Relaxed structures: Zr2AlSi2

Films of Zr2AlSi2 with (100) faces were cut to different thicknesses. Each has the bulk's composition, and bare surfaces. Indices refer to the conventional cell of the ordered crystal (Immm). The in-plane lattice was held at the bulk's, and all atoms relaxed.

Zr2AlSi2 (Immm), relaxed in PBEsol:
{"group": "Immm", "cell": {"a": 3.852, "b": 5.586, "c": 7.846}, "sites": [["Al", "2b", 0, 0.5, 0.5], ["Si", "4g", 0, 0.2877, 0], ["Zr", "4i", 0, 0, 0.2905]]}

The (100) surface of Zr2AlSi2 (Immm), 3.9 Å film, relaxed in r2SCAN:
10
Lattice="5.5988 0 0 0 7.9181 0 0 0 14.9259" pbc="T T F"
Al 0 0 6.119
Si 1.57 3.959 6.577
Si 4.029 3.959 6.577
Zr 2.799 1.533 6.755
Zr 2.799 6.385 6.755
Zr 0 2.426 8.171
Zr 0 5.492 8.171
Si 1.229 0 8.348
Si 4.37 0 8.348
Al 2.799 3.959 8.807

The (100) surface of Zr2AlSi2 (Immm), 3.9 Å film, relaxed in PBEsol:
10
Lattice="5.5864 0 0 0 7.8464 0 0 0 14.9259" pbc="T T F"
Al 0 0 6.134
Si 1.544 3.923 6.568
Si 4.043 3.923 6.568
Zr 2.793 1.521 6.757
Zr 2.793 6.326 6.757
Zr 0 2.402 8.169
Zr 0 5.444 8.169
Si 1.25 0 8.357
Si 4.337 0 8.357
Al 2.793 3.923 8.792

The (100) surface of Zr2AlSi2 (Immm), 5.8 Å film, relaxed in r2SCAN:
15
Lattice="5.5988 0 0 0 7.9181 0 0 0 16.8517" pbc="T T F"
Al 0 0 6.349
Si 1.198 3.959 6.444
Si 4.4 3.959 6.444
Zr 2.799 1.684 6.602
Zr 2.799 6.234 6.602
Si 1.55 0 8.426
Si 4.049 0 8.426
Zr 0 2.326 8.426
Al 2.799 3.959 8.426
Zr 0 5.592 8.426
Zr 2.799 1.684 10.25
Zr 2.799 6.234 10.25
Si 1.198 3.959 10.408
Si 4.4 3.959 10.408
Al 0 0 10.503

The (100) surface of Zr2AlSi2 (Immm), 5.8 Å film, relaxed in PBEsol:
15
Lattice="5.5864 0 0 0 7.8464 0 0 0 16.8517" pbc="T T F"
Al 0 0 6.336
Si 1.202 3.923 6.457
Si 4.384 3.923 6.457
Zr 2.793 1.659 6.614
Zr 2.793 6.187 6.614
Si 1.546 0 8.426
Si 4.041 0 8.426
Zr 0 2.305 8.426
Al 2.793 3.923 8.426
Zr 0 5.541 8.426
Zr 2.793 1.659 10.238
Zr 2.793 6.187 10.238
Si 1.202 3.923 10.395
Si 4.384 3.923 10.395
Al 0 0 10.515

The (100) surface of Zr2AlSi2 (Immm), 7.7 Å film, relaxed in r2SCAN:
20
Lattice="5.5988 0 0 0 7.9181 0 0 0 18.7776" pbc="T T F"
Al 0 0 6.288
Si 1.197 3.959 6.474
Si 4.402 3.959 6.474
Zr 2.799 1.71 6.586
Zr 2.799 6.208 6.586
Si 1.576 0 8.341
Si 4.022 0 8.341
Zr 0 2.333 8.446
Al 2.799 3.959 8.426
Zr 0 5.586 8.446
Zr 2.799 1.626 10.332
Zr 2.799 6.292 10.332
Al 0 0 10.351
Si 1.223 3.959 10.436
Si 4.376 3.959 10.436
Zr 0 2.249 12.192
Zr 0 5.669 12.192
Si 1.603 0 12.304
Si 3.996 0 12.304
Al 2.799 3.959 12.489

The (100) surface of Zr2AlSi2 (Immm), 7.7 Å film, relaxed in PBEsol:
20
Lattice="5.5864 0 0 0 7.8464 0 0 0 18.7776" pbc="T T F"
Al 0 0 6.287
Si 1.198 3.923 6.488
Si 4.388 3.923 6.488
Zr 2.793 1.69 6.604
Zr 2.793 6.156 6.604
Si 1.572 0 8.347
Si 4.015 0 8.347
Zr 0 2.312 8.45
Al 2.793 3.923 8.433
Zr 0 5.535 8.45
Al 0 0 10.345
Zr 2.793 1.612 10.328
Zr 2.793 6.235 10.328
Si 1.221 3.923 10.43
Si 4.365 3.923 10.43
Zr 0 2.233 12.174
Zr 0 5.613 12.174
Si 1.595 0 12.29
Si 3.991 0 12.29
Al 2.793 3.923 12.49
